Relaxed structures from a DFT study of Al at the Σ7 (321)[-111] symmetric tilt grain boundary in fcc Rh

They can include metastable forms and reference structures, such as a clean host or a free molecule. Learned potentials proposed many of the starting structures, and made any amorphous part.

A periodic cell (1 Al and 143 Rh atoms), relaxed in r2SCAN with the first 24 atoms held:
144
Lattice="8.7772 -4.1051 0 2.1943 8.2103 0 0 0 24.8754" pbc="T T T"
Rh 4.859 -0.434 0.525
Rh 2.664 3.671 0.525
Rh 9.247 3.671 0.525
Rh 2.851 1.184 0.847
Rh 9.433 1.184 0.847
Rh 7.239 5.289 0.847
Rh 9.316 -1.677 1.377
Rh 7.122 2.428 1.377
Rh 4.928 6.534 1.377
Rh 0.515 -0.152 1.903
Rh 7.097 -0.152 1.903
Rh 4.903 3.953 1.903
Rh 3.806 -0.152 22.973
Rh 1.611 3.953 22.973
Rh 8.194 3.953 22.973
Rh 6.025 -1.676 23.498
Rh 3.831 2.429 23.498
Rh 10.413 2.429 23.498
Rh 8.336 -2.921 24.029
Rh 6.142 1.184 24.029
Rh 3.947 5.289 24.029
Rh 1.568 -0.434 24.351
Rh 8.15 -0.434 24.351
Rh 5.956 3.671 24.351
Rh 7.135 -2.773 2.424
Rh 4.943 1.334 2.423
Rh 2.748 5.439 2.425
Rh 4.928 -1.331 2.947
Rh 2.734 2.777 2.946
Rh 9.314 2.774 2.946
Rh 2.735 0.145 3.412
Rh 9.315 0.143 3.412
Rh 7.12 4.246 3.41
Rh 0.549 1.615 3.935
Rh 7.13 1.615 3.933
Rh 4.937 5.72 3.941
Rh 7.135 -1.03 4.439
Rh 4.936 3.082 4.445
Rh 2.745 7.189 4.431
Rh 4.947 0.436 4.966
Rh 2.744 4.54 4.97
Rh 9.332 4.537 4.97
Rh 4.942 -2.212 5.472
Rh 2.746 1.884 5.462
Rh 9.33 1.894 5.47
Rh 9.324 -0.738 5.95
Rh 2.74 -0.74 5.953
Rh 7.127 3.362 5.955
Rh 0.558 0.74 6.494
Rh 7.125 0.735 6.477
Rh 4.94 4.849 6.495
Rh 7.136 -1.895 6.974
Rh 4.932 2.214 6.973
Rh 2.743 6.314 6.982
Rh 4.94 -0.429 7.473
Rh 2.741 3.676 7.487
Rh 9.328 3.665 7.478
Rh 2.74 1.023 7.998
Rh 9.323 1.024 8.013
Rh 7.129 5.129 8.005
Rh 9.331 -1.594 8.505
Rh 7.141 2.484 8.5
Rh 4.928 6.591 8.513
Rh 0.559 -0.149 9.043
Rh 7.146 -0.14 9.033
Rh 4.937 3.973 9.035
Rh 7.145 -2.772 9.498
Rh 4.95 1.336 9.489
Al 2.755 5.444 9.458
Rh 4.941 -1.327 10.005
Rh 2.738 2.79 10.011
Rh 9.325 2.779 10.002
Rh 2.78 0.15 10.539
Rh 9.372 0.157 10.539
Rh 7.158 4.266 10.546
Rh 0.559 1.682 11.062
Rh 7.149 1.68 11.053
Rh 4.964 5.8 11.059
Rh 7.011 -1.203 11.61
Rh 4.829 2.914 11.587
Rh 2.644 7.007 11.576
Rh 5.022 0.432 11.91
Rh 2.849 4.54 11.892
Rh 9.416 4.525 11.913
Rh 1.724 0.434 12.955
Rh 8.304 0.43 12.955
Rh 6.106 4.534 12.966
Rh 3.733 -1.182 13.289
Rh 1.537 2.929 13.282
Rh 8.114 2.916 13.277
Rh 6.04 -2.438 13.814
Rh 3.844 1.673 13.812
Rh 1.655 5.771 13.799
Rh 6.061 0.147 14.333
Rh 3.867 4.258 14.34
Rh 10.452 4.251 14.336
Rh 8.222 -1.336 14.858
Rh 6.024 2.767 14.86
Rh 3.831 6.878 14.857
Rh 1.65 1.328 15.379
Rh 8.233 1.326 15.38
Rh 6.04 5.433 15.382
Rh 3.848 -0.143 15.845
Rh 1.653 3.96 15.844
Rh 8.237 3.96 15.844
Rh 6.033 -1.617 16.37
Rh 3.837 2.489 16.371
Rh 10.42 2.488 16.366
Rh 8.224 -3.082 16.875
Rh 6.029 1.023 16.875
Rh 3.834 5.127 16.875
Rh 1.639 -0.438 17.399
Rh 8.222 -0.437 17.4
Rh 6.028 3.667 17.401
Rh 1.639 2.208 17.902
Rh 8.223 2.207 17.901
Rh 6.028 6.313 17.903
Rh 3.843 0.738 18.386
Rh 1.648 4.843 18.385
Rh 8.231 4.843 18.386
Rh 6.026 -0.744 18.922
Rh 3.832 3.363 18.923
Rh 10.415 3.362 18.921
Rh 8.23 -2.213 19.407
Rh 6.035 1.892 19.406
Rh 3.841 5.998 19.406
Rh 1.647 0.433 19.907
Rh 8.229 0.432 19.908
Rh 6.036 4.538 19.908
Rh 3.84 -1.027 20.433
Rh 1.646 3.078 20.433
Rh 8.229 3.077 20.432
Rh 6.031 -2.494 20.938
Rh 3.837 1.612 20.939
Rh 1.643 5.717 20.938
Rh 6.021 0.14 21.465
Rh 3.827 4.245 21.465
Rh 10.41 4.244 21.465
Rh 8.218 -1.332 21.928
Rh 6.024 2.774 21.928
Rh 3.829 6.879 21.928
Rh 1.648 1.331 22.449
Rh 8.231 1.331 22.449
Rh 6.037 5.436 22.449

A periodic cell (144 Rh atoms), relaxed in r2SCAN with the first 24 atoms held:
144
Lattice="8.7772 -4.1051 0 2.1943 8.2103 0 0 0 24.8754" pbc="T T T"
Rh 4.859 -0.434 0.525
Rh 2.664 3.671 0.525
Rh 9.247 3.671 0.525
Rh 2.851 1.184 0.847
Rh 9.433 1.184 0.847
Rh 7.239 5.289 0.847
Rh 9.316 -1.677 1.377
Rh 7.122 2.428 1.377
Rh 4.928 6.534 1.377
Rh 0.515 -0.152 1.903
Rh 7.097 -0.152 1.903
Rh 4.903 3.953 1.903
Rh 3.806 -0.152 22.973
Rh 1.611 3.953 22.973
Rh 8.194 3.953 22.973
Rh 6.025 -1.676 23.498
Rh 3.831 2.429 23.498
Rh 10.413 2.429 23.498
Rh 8.336 -2.921 24.029
Rh 6.142 1.184 24.029
Rh 3.947 5.289 24.029
Rh 1.568 -0.434 24.351
Rh 8.15 -0.434 24.351
Rh 5.956 3.671 24.351
Rh 7.136 -2.773 2.425
Rh 4.942 1.333 2.425
Rh 2.747 5.438 2.424
Rh 4.928 -1.331 2.947
Rh 2.734 2.774 2.947
Rh 9.317 2.774 2.946
Rh 2.731 0.141 3.409
Rh 9.314 0.141 3.408
Rh 7.12 4.246 3.408
Rh 0.549 1.614 3.936
Rh 7.132 1.614 3.936
Rh 4.937 5.719 3.936
Rh 7.133 -1.026 4.442
Rh 4.939 3.079 4.442
Rh 2.744 7.184 4.442
Rh 4.94 0.435 4.966
Rh 2.746 4.54 4.966
Rh 9.329 4.54 4.966
Rh 4.94 -2.211 5.467
Rh 2.746 1.895 5.467
Rh 9.328 1.895 5.467
Rh 2.736 -0.741 5.951
Rh 9.319 -0.741 5.951
Rh 7.125 3.365 5.951
Rh 0.553 0.741 6.488
Rh 7.136 0.741 6.488
Rh 4.942 4.846 6.488
Rh 7.127 -1.895 6.972
Rh 4.933 2.211 6.972
Rh 2.738 6.316 6.972
Rh 4.932 -0.435 7.473
Rh 2.738 3.67 7.473
Rh 9.32 3.67 7.473
Rh 2.739 1.026 7.997
Rh 9.322 1.026 7.997
Rh 7.128 5.131 7.997
Rh 9.323 -1.614 8.503
Rh 7.129 2.491 8.503
Rh 4.935 6.596 8.503
Rh 0.558 -0.141 9.031
Rh 7.141 -0.142 9.031
Rh 4.947 3.964 9.031
Rh 7.139 -2.775 9.492
Rh 4.944 1.331 9.492
Rh 2.75 5.436 9.492
Rh 4.931 -1.333 10.014
Rh 2.736 2.772 10.014
Rh 9.319 2.771 10.014
Rh 2.774 0.152 10.539
Rh 9.356 0.151 10.539
Rh 7.162 4.257 10.539
Rh 0.558 1.676 11.062
Rh 7.141 1.676 11.062
Rh 4.947 5.781 11.062
Rh 7.02 -1.186 11.593
Rh 4.825 2.92 11.593
Rh 2.632 7.025 11.592
Rh 5.015 0.431 11.912
Rh 2.821 4.537 11.912
Rh 9.404 4.536 11.912
Rh 1.727 0.429 12.962
Rh 8.309 0.429 12.962
Rh 6.115 4.535 12.962
Rh 3.732 -1.187 13.284
Rh 1.538 2.918 13.284
Rh 8.12 2.917 13.284
Rh 6.045 -2.433 13.816
Rh 3.851 1.672 13.816
Rh 1.656 5.778 13.815
Rh 6.066 0.149 14.335
Rh 3.872 4.254 14.335
Rh 10.455 4.254 14.335
Rh 8.225 -1.334 14.863
Rh 6.03 2.771 14.863
Rh 3.836 6.876 14.862
Rh 1.655 1.327 15.383
Rh 8.237 1.327 15.383
Rh 6.043 5.432 15.383
Rh 3.851 -0.144 15.846
Rh 1.657 3.961 15.846
Rh 8.24 3.961 15.846
Rh 6.035 -1.615 16.373
Rh 3.841 2.489 16.373
Rh 10.424 2.489 16.372
Rh 8.226 -3.082 16.877
Rh 6.032 1.023 16.877
Rh 3.837 5.128 16.877
Rh 1.642 -0.437 17.402
Rh 8.225 -0.437 17.402
Rh 6.03 3.668 17.403
Rh 1.641 2.208 17.904
Rh 8.225 2.208 17.904
Rh 6.03 6.313 17.904
Rh 3.845 0.738 18.388
Rh 1.65 4.843 18.388
Rh 8.233 4.844 18.387
Rh 6.028 -0.742 18.924
Rh 3.834 3.363 18.925
Rh 10.417 3.363 18.924
Rh 8.231 -2.213 19.408
Rh 6.037 1.893 19.408
Rh 3.843 5.998 19.408
Rh 1.648 0.433 19.91
Rh 8.231 0.433 19.91
Rh 6.037 4.538 19.91
Rh 3.841 -1.027 20.434
Rh 1.647 3.078 20.434
Rh 8.23 3.078 20.434
Rh 6.032 -2.493 20.939
Rh 3.838 1.612 20.939
Rh 1.644 5.717 20.939
Rh 6.022 0.14 21.466
Rh 3.828 4.245 21.467
Rh 10.41 4.245 21.466
Rh 8.218 -1.331 21.929
Rh 6.024 2.774 21.929
Rh 3.83 6.879 21.929
Rh 1.649 1.331 22.45
Rh 8.232 1.331 22.45
Rh 6.037 5.436 22.45

A slab (1 Al and 144 Rh atoms, net moment 10.4 μB), relaxed in r2SCAN with the first 24 atoms held:
145
Lattice="8.7772 -4.1051 0 2.1943 8.2103 0 0 0 36.84" pbc="T T F"
Rh 3.808 -0.15 16.514
Rh 1.614 3.955 16.514
Rh 8.196 3.955 16.514
Rh 6.025 -1.67 17.04
Rh 3.83 2.435 17.04
Rh 10.413 2.435 17.04
Rh 8.342 -2.913 17.57
Rh 6.148 1.192 17.57
Rh 3.953 5.297 17.57
Rh 1.571 -0.426 17.893
Rh 8.153 -0.427 17.893
Rh 5.959 3.678 17.893
Rh 4.862 -0.426 18.942
Rh 2.667 3.678 18.942
Rh 9.25 3.678 18.942
Rh 2.856 1.192 19.265
Rh 9.439 1.192 19.265
Rh 7.245 5.297 19.265
Rh 9.316 -1.67 19.795
Rh 7.122 2.435 19.795
Rh 4.927 6.54 19.795
Rh 0.517 -0.15 20.321
Rh 7.099 -0.15 20.321
Rh 4.905 3.955 20.321
Al 8.33 -2.178 6.111
Rh 8.252 0.414 6.46
Rh 1.67 0.47 6.461
Rh 6.086 4.568 6.49
Rh 3.868 -1.029 6.95
Rh 1.683 3.09 6.935
Rh 8.226 3.077 6.934
Rh 6.068 -2.484 7.313
Rh 3.828 1.602 7.405
Rh 1.626 5.684 7.404
Rh 6.029 0.151 7.869
Rh 10.425 4.22 7.863
Rh 3.865 4.26 7.872
Rh 6.022 2.765 8.345
Rh 3.826 6.862 8.327
Rh 8.214 -1.307 8.442
Rh 1.64 1.304 8.897
Rh 8.218 1.321 8.899
Rh 6.028 5.421 8.915
Rh 3.846 -0.139 9.411
Rh 1.661 3.974 9.422
Rh 8.24 3.977 9.396
Rh 6.043 -1.599 9.915
Rh 3.853 2.509 9.917
Rh 10.434 2.495 9.927
Rh 8.235 -3.069 10.421
Rh 6.043 1.043 10.403
Rh 3.846 5.147 10.421
Rh 1.637 -0.43 10.932
Rh 6.028 3.678 10.935
Rh 8.225 -0.415 10.972
Rh 1.639 2.208 11.413
Rh 8.222 2.214 11.426
Rh 6.029 6.319 11.422
Rh 3.84 0.738 11.916
Rh 1.653 4.842 11.931
Rh 8.229 4.845 11.908
Rh 6.027 -0.741 12.457
Rh 3.835 3.357 12.454
Rh 10.417 3.36 12.456
Rh 8.235 -2.212 12.948
Rh 6.038 1.894 12.942
Rh 3.845 5.999 12.948
Rh 6.041 4.542 13.448
Rh 1.652 0.435 13.451
Rh 8.235 0.442 13.461
Rh 3.845 -1.022 13.973
Rh 1.652 3.081 13.97
Rh 8.234 3.083 13.967
Rh 6.036 -2.49 14.479
Rh 3.842 1.617 14.481
Rh 1.648 5.721 14.485
Rh 6.023 0.14 15.001
Rh 3.83 4.245 15.005
Rh 10.412 4.247 15.002
Rh 8.221 -1.332 15.466
Rh 6.027 2.775 15.466
Rh 3.832 6.878 15.468
Rh 1.653 1.333 15.986
Rh 8.236 1.333 15.989
Rh 6.041 5.438 15.985
Rh 7.139 -2.773 20.848
Rh 4.944 1.333 20.848
Rh 2.75 5.437 20.848
Rh 4.93 -1.332 21.369
Rh 2.736 2.773 21.369
Rh 9.318 2.772 21.369
Rh 2.732 0.14 21.831
Rh 9.315 0.14 21.831
Rh 7.121 4.245 21.831
Rh 0.552 1.617 22.353
Rh 7.135 1.616 22.353
Rh 4.94 5.722 22.353
Rh 7.138 -1.023 22.863
Rh 4.943 3.082 22.863
Rh 2.749 7.187 22.863
Rh 4.943 0.436 23.382
Rh 2.749 4.541 23.382
Rh 9.332 4.541 23.382
Rh 4.943 -2.213 23.891
Rh 2.749 1.893 23.891
Rh 9.332 1.893 23.891
Rh 2.737 -0.746 24.381
Rh 9.32 -0.746 24.382
Rh 7.126 3.359 24.381
Rh 0.551 0.739 24.916
Rh 7.133 0.738 24.916
Rh 4.939 4.843 24.916
Rh 7.128 -1.894 25.411
Rh 4.934 2.211 25.411
Rh 2.739 6.316 25.411
Rh 4.934 -0.428 25.896
Rh 2.739 3.677 25.897
Rh 9.322 3.677 25.896
Rh 2.752 1.044 26.419
Rh 9.335 1.044 26.419
Rh 7.14 5.149 26.419
Rh 9.339 -1.598 26.913
Rh 7.144 2.507 26.913
Rh 4.95 6.613 26.913
Rh 0.558 -0.137 27.417
Rh 7.14 -0.137 27.417
Rh 4.946 3.968 27.417
Rh 7.121 -2.793 27.924
Rh 4.927 1.313 27.924
Rh 2.733 5.418 27.924
Rh 4.922 -1.349 28.49
Rh 2.728 2.756 28.49
Rh 9.311 2.756 28.49
Rh 2.751 0.14 28.966
Rh 9.334 0.14 28.966
Rh 7.139 4.245 28.966
Rh 0.552 1.603 29.42
Rh 7.134 1.602 29.42
Rh 4.94 5.707 29.42
Rh 7.138 -1.025 29.884
Rh 4.944 3.08 29.884
Rh 2.749 7.185 29.884
Rh 4.988 0.466 30.343
Rh 2.794 4.572 30.343
Rh 9.377 4.572 30.342

A slab (1 Al and 143 Rh atoms, net moment 12.4 μB), relaxed in r2SCAN with the first 24 atoms held:
144
Lattice="8.7772 -4.1051 0 2.1943 8.2103 0 0 0 36.84" pbc="T T F"
Rh 3.808 -0.15 16.514
Rh 1.614 3.955 16.514
Rh 8.196 3.955 16.514
Rh 6.025 -1.67 17.04
Rh 3.83 2.435 17.04
Rh 10.413 2.435 17.04
Rh 8.342 -2.913 17.57
Rh 6.148 1.192 17.57
Rh 3.953 5.297 17.57
Rh 1.571 -0.426 17.893
Rh 8.153 -0.427 17.893
Rh 5.959 3.678 17.893
Rh 4.862 -0.426 18.942
Rh 2.667 3.678 18.942
Rh 9.25 3.678 18.942
Rh 2.856 1.192 19.265
Rh 9.439 1.192 19.265
Rh 7.245 5.297 19.265
Rh 9.316 -1.67 19.795
Rh 7.122 2.435 19.795
Rh 4.927 6.54 19.795
Rh 0.517 -0.15 20.321
Rh 7.099 -0.15 20.321
Rh 4.905 3.955 20.321
Rh 1.695 0.467 6.492
Rh 8.278 0.467 6.492
Rh 6.084 4.572 6.492
Rh 3.845 -1.025 6.951
Rh 1.651 3.08 6.951
Rh 8.234 3.08 6.951
Rh 6.036 -2.502 7.415
Rh 3.842 1.603 7.415
Rh 1.648 5.708 7.415
Rh 6.041 0.14 7.868
Rh 3.847 4.245 7.868
Rh 10.43 4.245 7.868
Rh 8.213 -1.348 8.345
Rh 6.019 2.757 8.345
Rh 3.824 6.862 8.345
Rh 1.635 1.313 8.911
Rh 8.217 1.313 8.911
Rh 6.023 5.418 8.911
Rh 3.848 -0.137 9.418
Rh 1.654 3.969 9.418
Rh 8.237 3.969 9.418
Rh 6.046 -1.597 9.921
Rh 3.852 2.508 9.921
Rh 10.435 2.508 9.921
Rh 8.237 -3.061 10.416
Rh 6.042 1.044 10.416
Rh 3.848 5.149 10.416
Rh 1.641 -0.428 10.938
Rh 8.224 -0.428 10.938
Rh 6.03 3.678 10.938
Rh 1.641 2.211 11.424
Rh 8.224 2.211 11.424
Rh 6.03 6.316 11.424
Rh 3.841 0.739 11.919
Rh 1.647 4.844 11.919
Rh 8.23 4.844 11.919
Rh 6.028 -0.746 12.453
Rh 3.834 3.36 12.453
Rh 10.417 3.36 12.453
Rh 8.234 -2.212 12.944
Rh 6.039 1.893 12.944
Rh 3.845 5.998 12.944
Rh 1.651 0.436 13.453
Rh 8.234 0.436 13.453
Rh 6.04 4.541 13.453
Rh 3.846 -1.023 13.972
Rh 1.651 3.083 13.972
Rh 8.234 3.082 13.972
Rh 6.037 -2.489 14.482
Rh 3.843 1.617 14.482
Rh 1.648 5.722 14.482
Rh 6.023 0.141 15.004
Rh 3.829 4.246 15.004
Rh 10.412 4.245 15.004
Rh 8.221 -1.332 15.466
Rh 6.026 2.773 15.466
Rh 3.832 6.878 15.466
Rh 1.653 1.332 15.986
Rh 8.236 1.333 15.987
Rh 6.041 5.438 15.987
Rh 7.139 -2.773 20.849
Rh 4.943 1.335 20.849
Rh 2.75 5.438 20.85
Rh 4.929 -1.33 21.367
Rh 2.736 2.777 21.372
Rh 9.317 2.774 21.369
Rh 2.731 0.143 21.832
Rh 9.315 0.14 21.832
Rh 7.121 4.246 21.831
Rh 0.551 1.616 22.353
Rh 7.132 1.616 22.353
Rh 4.94 5.724 22.352
Rh 7.132 -1.023 22.859
Rh 4.943 3.083 22.865
Rh 2.749 7.191 22.861
Rh 4.94 0.436 23.382
Rh 2.753 4.547 23.387
Rh 9.333 4.543 23.386
Rh 4.942 -2.211 23.889
Rh 2.747 1.896 23.895
Rh 9.33 1.896 23.89
Rh 2.734 -0.744 24.382
Rh 9.321 -0.735 24.36
Rh 7.128 3.357 24.379
Rh 0.552 0.74 24.921
Rh 7.135 0.736 24.916
Rh 4.947 4.844 24.917
Rh 7.128 -1.892 25.409
Rh 4.936 2.21 25.414
Rh 2.74 6.297 25.4
Rh 4.933 -0.431 25.9
Rh 2.741 3.675 25.904
Rh 9.327 3.679 25.898
Rh 2.75 1.047 26.423
Rh 9.339 1.037 26.421
Rh 7.124 5.141 26.413
Rh 9.332 -1.612 26.92
Rh 7.151 2.507 26.918
Rh 4.945 6.616 26.915
Rh 0.556 -0.127 27.422
Rh 7.146 -0.139 27.419
Rh 4.95 3.975 27.424
Rh 7.117 -2.794 27.916
Rh 4.929 1.311 27.926
Rh 2.728 5.422 27.93
Rh 4.927 -1.355 28.491
Rh 2.728 2.746 28.505
Rh 9.315 2.775 28.496
Rh 2.754 0.147 28.961
Rh 9.327 0.116 28.979
Rh 7.148 4.247 28.97
Al 0.605 1.628 29.42
Rh 7.143 1.599 29.418
Rh 4.936 5.725 29.42
Rh 7.141 -1.031 29.904
Rh 4.951 3.074 29.895
Rh 2.74 7.195 29.894
Rh 2.821 4.562 30.339
Rh 9.5 4.641 30.335
Rh 4.994 0.477 30.351

A slab (1 Al and 143 Rh atoms, net moment 10 μB), relaxed in r2SCAN with the first 24 atoms held:
144
Lattice="8.7772 -4.1051 0 2.1943 8.2103 0 0 0 36.84" pbc="T T F"
Rh 3.808 -0.15 16.514
Rh 1.614 3.955 16.514
Rh 8.196 3.955 16.514
Rh 6.025 -1.67 17.04
Rh 3.83 2.435 17.04
Rh 10.413 2.435 17.04
Rh 8.342 -2.913 17.57
Rh 6.148 1.192 17.57
Rh 3.953 5.297 17.57
Rh 1.571 -0.426 17.893
Rh 8.153 -0.427 17.893
Rh 5.959 3.678 17.893
Rh 4.862 -0.426 18.942
Rh 2.667 3.678 18.942
Rh 9.25 3.678 18.942
Rh 2.856 1.192 19.265
Rh 9.439 1.192 19.265
Rh 7.245 5.297 19.265
Rh 9.316 -1.67 19.795
Rh 7.122 2.435 19.795
Rh 4.927 6.54 19.795
Rh 0.517 -0.15 20.321
Rh 7.099 -0.15 20.321
Rh 4.905 3.955 20.321
Rh 1.695 0.467 6.492
Rh 8.278 0.467 6.492
Rh 6.083 4.572 6.492
Rh 3.845 -1.025 6.951
Rh 1.65 3.08 6.951
Rh 8.233 3.08 6.951
Rh 6.036 -2.502 7.414
Rh 3.841 1.603 7.415
Rh 1.647 5.708 7.415
Rh 6.041 0.141 7.868
Rh 3.846 4.246 7.868
Rh 10.429 4.246 7.868
Rh 8.212 -1.348 8.345
Rh 6.018 2.757 8.345
Rh 3.824 6.862 8.345
Rh 1.634 1.313 8.91
Rh 8.217 1.313 8.911
Rh 6.022 5.418 8.91
Rh 3.847 -0.136 9.418
Rh 1.653 3.969 9.418
Rh 8.236 3.969 9.418
Rh 6.046 -1.597 9.921
Rh 3.852 2.508 9.921
Rh 10.434 2.508 9.921
Rh 8.236 -3.061 10.416
Rh 6.042 1.045 10.416
Rh 3.847 5.15 10.416
Rh 1.641 -0.427 10.938
Rh 8.223 -0.427 10.938
Rh 6.029 3.678 10.938
Rh 1.641 2.211 11.424
Rh 8.224 2.211 11.424
Rh 6.029 6.316 11.424
Rh 3.841 0.739 11.919
Rh 1.647 4.844 11.919
Rh 8.229 4.844 11.919
Rh 6.028 -0.745 12.453
Rh 3.833 3.36 12.453
Rh 10.416 3.36 12.453
Rh 8.233 -2.212 12.944
Rh 6.039 1.893 12.944
Rh 3.845 5.998 12.944
Rh 1.651 0.436 13.453
Rh 8.234 0.436 13.453
Rh 6.039 4.541 13.453
Rh 3.846 -1.022 13.972
Rh 1.651 3.083 13.972
Rh 8.234 3.082 13.973
Rh 6.037 -2.489 14.482
Rh 3.842 1.617 14.482
Rh 1.648 5.722 14.482
Rh 6.023 0.141 15.004
Rh 3.829 4.246 15.003
Rh 10.412 4.246 15.004
Rh 8.22 -1.332 15.466
Rh 6.026 2.773 15.466
Rh 3.832 6.878 15.466
Rh 1.653 1.333 15.987
Rh 8.236 1.332 15.987
Rh 6.041 5.438 15.987
Rh 7.139 -2.772 20.849
Rh 4.944 1.333 20.846
Rh 2.751 5.438 20.849
Rh 4.93 -1.332 21.369
Rh 2.736 2.775 21.369
Rh 9.318 2.773 21.369
Rh 2.733 0.141 21.83
Rh 9.315 0.139 21.832
Rh 7.12 4.247 21.832
Rh 0.552 1.617 22.355
Rh 7.134 1.619 22.35
Rh 4.942 5.723 22.357
Rh 7.14 -1.022 22.863
Rh 4.942 3.083 22.863
Rh 2.749 7.188 22.864
Rh 4.943 0.439 23.378
Rh 2.747 4.539 23.381
Rh 9.329 4.541 23.383
Rh 4.943 -2.212 23.89
Rh 2.748 1.895 23.888
Rh 9.325 1.893 23.889
Rh 2.745 -0.739 24.385
Rh 9.322 -0.742 24.39
Rh 7.123 3.359 24.383
Rh 0.549 0.743 24.917
Rh 7.132 0.743 24.912
Rh 4.937 4.844 24.92
Rh 7.129 -1.898 25.405
Rh 4.928 2.212 25.417
Rh 2.74 6.329 25.372
Rh 4.941 -0.424 25.892
Rh 2.739 3.68 25.901
Rh 9.323 3.672 25.9
Rh 2.75 1.027 26.41
Rh 9.336 1.044 26.429
Rh 7.141 5.148 26.419
Rh 9.343 -1.587 26.922
Rh 7.145 2.503 26.919
Rh 4.951 6.61 26.916
Rh 0.563 -0.145 27.424
Rh 7.127 -0.145 27.405
Rh 4.942 3.971 27.432
Rh 7.13 -2.793 27.919
Rh 4.92 1.317 27.935
Rh 2.732 5.435 27.902
Rh 4.942 -1.337 28.474
Rh 2.736 2.757 28.484
Rh 9.31 2.758 28.485
Rh 2.743 0.122 28.979
Rh 9.349 0.14 29.006
Rh 7.133 4.251 28.974
Rh 0.553 1.618 29.419
Rh 7.147 1.592 29.42
Rh 4.96 5.71 29.425
Rh 7.137 -1.031 29.883
Rh 4.959 3.073 29.889
Rh 2.738 7.189 29.894
Al 2.844 4.564 30.226
Rh 4.991 0.454 30.342
Rh 9.369 4.574 30.338

A slab (1 Al and 143 Rh atoms, net moment 8.7 μB), relaxed in r2SCAN with the first 24 atoms held:
144
Lattice="8.7772 -4.1051 0 2.1943 8.2103 0 0 0 36.84" pbc="T T F"
Rh 3.808 -0.15 16.514
Rh 1.614 3.955 16.514
Rh 8.196 3.955 16.514
Rh 6.025 -1.67 17.04
Rh 3.83 2.435 17.04
Rh 10.413 2.435 17.04
Rh 8.342 -2.913 17.57
Rh 6.148 1.192 17.57
Rh 3.953 5.297 17.57
Rh 1.571 -0.426 17.893
Rh 8.153 -0.427 17.893
Rh 5.959 3.678 17.893
Rh 4.862 -0.426 18.942
Rh 2.667 3.678 18.942
Rh 9.25 3.678 18.942
Rh 2.856 1.192 19.265
Rh 9.439 1.192 19.265
Rh 7.245 5.297 19.265
Rh 9.316 -1.67 19.795
Rh 7.122 2.435 19.795
Rh 4.927 6.54 19.795
Rh 0.517 -0.15 20.321
Rh 7.099 -0.15 20.321
Rh 4.905 3.955 20.321
Al 3.943 6.031 6.109
Rh 1.669 0.415 6.46
Rh 8.281 0.463 6.49
Rh 6.06 4.574 6.46
Rh 3.879 -1.015 6.934
Rh 1.643 3.077 6.933
Rh 8.257 3.076 6.949
Rh 1.68 5.726 7.314
Rh 6.024 -2.503 7.405
Rh 3.822 1.578 7.403
Rh 6.06 0.154 7.872
Rh 3.843 4.219 7.862
Rh 10.418 4.256 7.868
Rh 8.217 -1.341 8.345
Rh 6.021 2.757 8.327
Rh 3.826 6.903 8.442
Rh 1.636 1.321 8.9
Rh 8.223 1.316 8.915
Rh 6.029 5.409 8.897
Rh 3.855 -0.131 9.422
Rh 1.658 3.976 9.395
Rh 8.236 3.966 9.412
Rh 6.048 -1.596 9.917
Rh 3.852 2.494 9.927
Rh 10.433 2.505 9.916
Rh 8.238 -3.063 10.404
Rh 6.041 1.042 10.421
Rh 3.848 5.141 10.421
Rh 8.223 -0.427 10.935
Rh 6.027 3.674 10.932
Rh 1.643 -0.416 10.972
Rh 1.64 2.214 11.427
Rh 8.224 2.214 11.423
Rh 6.028 6.313 11.413
Rh 3.848 0.737 11.931
Rh 1.647 4.845 11.908
Rh 8.229 4.843 11.917
Rh 6.03 -0.748 12.454
Rh 3.835 3.36 12.455
Rh 10.416 3.364 12.457
Rh 8.232 -2.211 12.942
Rh 6.04 1.894 12.948
Rh 3.846 5.998 12.948
Rh 8.235 0.437 13.448
Rh 1.652 0.442 13.461
Rh 6.041 4.54 13.451
Rh 3.847 -1.025 13.97
Rh 1.651 3.083 13.967
Rh 8.234 3.083 13.973
Rh 6.037 -2.489 14.481
Rh 3.843 1.616 14.485
Rh 1.648 5.72 14.479
Rh 6.024 0.139 15.005
Rh 3.83 4.247 15.002
Rh 10.412 4.245 15.001
Rh 8.222 -1.33 15.466
Rh 6.026 2.773 15.468
Rh 3.832 6.878 15.466
Rh 1.653 1.333 15.989
Rh 8.235 1.333 15.985
Rh 6.042 5.438 15.986
Rh 7.138 -2.772 20.847
Rh 4.944 1.333 20.849
Rh 2.75 5.438 20.848
Rh 4.928 -1.331 21.369
Rh 2.737 2.774 21.369
Rh 9.32 2.775 21.367
Rh 2.732 0.142 21.832
Rh 9.316 0.142 21.829
Rh 7.12 4.247 21.83
Rh 0.553 1.617 22.347
Rh 7.135 1.618 22.35
Rh 4.941 5.726 22.355
Rh 7.137 -1.023 22.858
Rh 4.943 3.084 22.863
Rh 2.749 7.183 22.873
Rh 4.944 0.437 23.381
Rh 2.748 4.538 23.385
Rh 9.331 4.54 23.379
Rh 4.941 -2.211 23.89
Rh 2.748 1.895 23.891
Rh 9.328 1.888 23.888
Rh 2.738 -0.737 24.398
Rh 9.323 -0.744 24.379
Rh 7.125 3.36 24.379
Rh 0.551 0.742 24.917
Rh 7.132 0.74 24.909
Rh 4.939 4.848 24.912
Rh 7.13 -1.897 25.4
Rh 4.934 2.216 25.411
Rh 2.739 6.317 25.406
Rh 4.942 -0.424 25.899
Rh 2.743 3.685 25.905
Rh 9.324 3.675 25.887
Rh 2.751 1.04 26.417
Rh 9.34 1.046 26.421
Rh 7.14 5.149 26.414
Rh 9.341 -1.591 26.899
Rh 7.15 2.508 26.91
Rh 4.943 6.608 26.923
Rh 0.562 -0.146 27.412
Rh 7.124 -0.147 27.406
Rh 4.938 3.978 27.423
Rh 7.125 -2.799 27.913
Rh 4.923 1.316 27.917
Rh 2.728 5.395 27.996
Rh 4.92 -1.35 28.48
Rh 2.742 2.795 28.479
Rh 9.328 2.754 28.477
Rh 9.318 0.125 28.913
Rh 2.759 0.151 28.974
Rh 7.144 4.251 28.965
Rh 0.562 1.627 29.397
Rh 7.143 1.599 29.414
Rh 4.921 5.694 29.401
Rh 4.995 3.065 29.849
Rh 2.776 7.241 29.845
Rh 7.134 -1.028 29.873
Rh 4.994 0.465 30.33
Rh 9.385 4.584 30.332
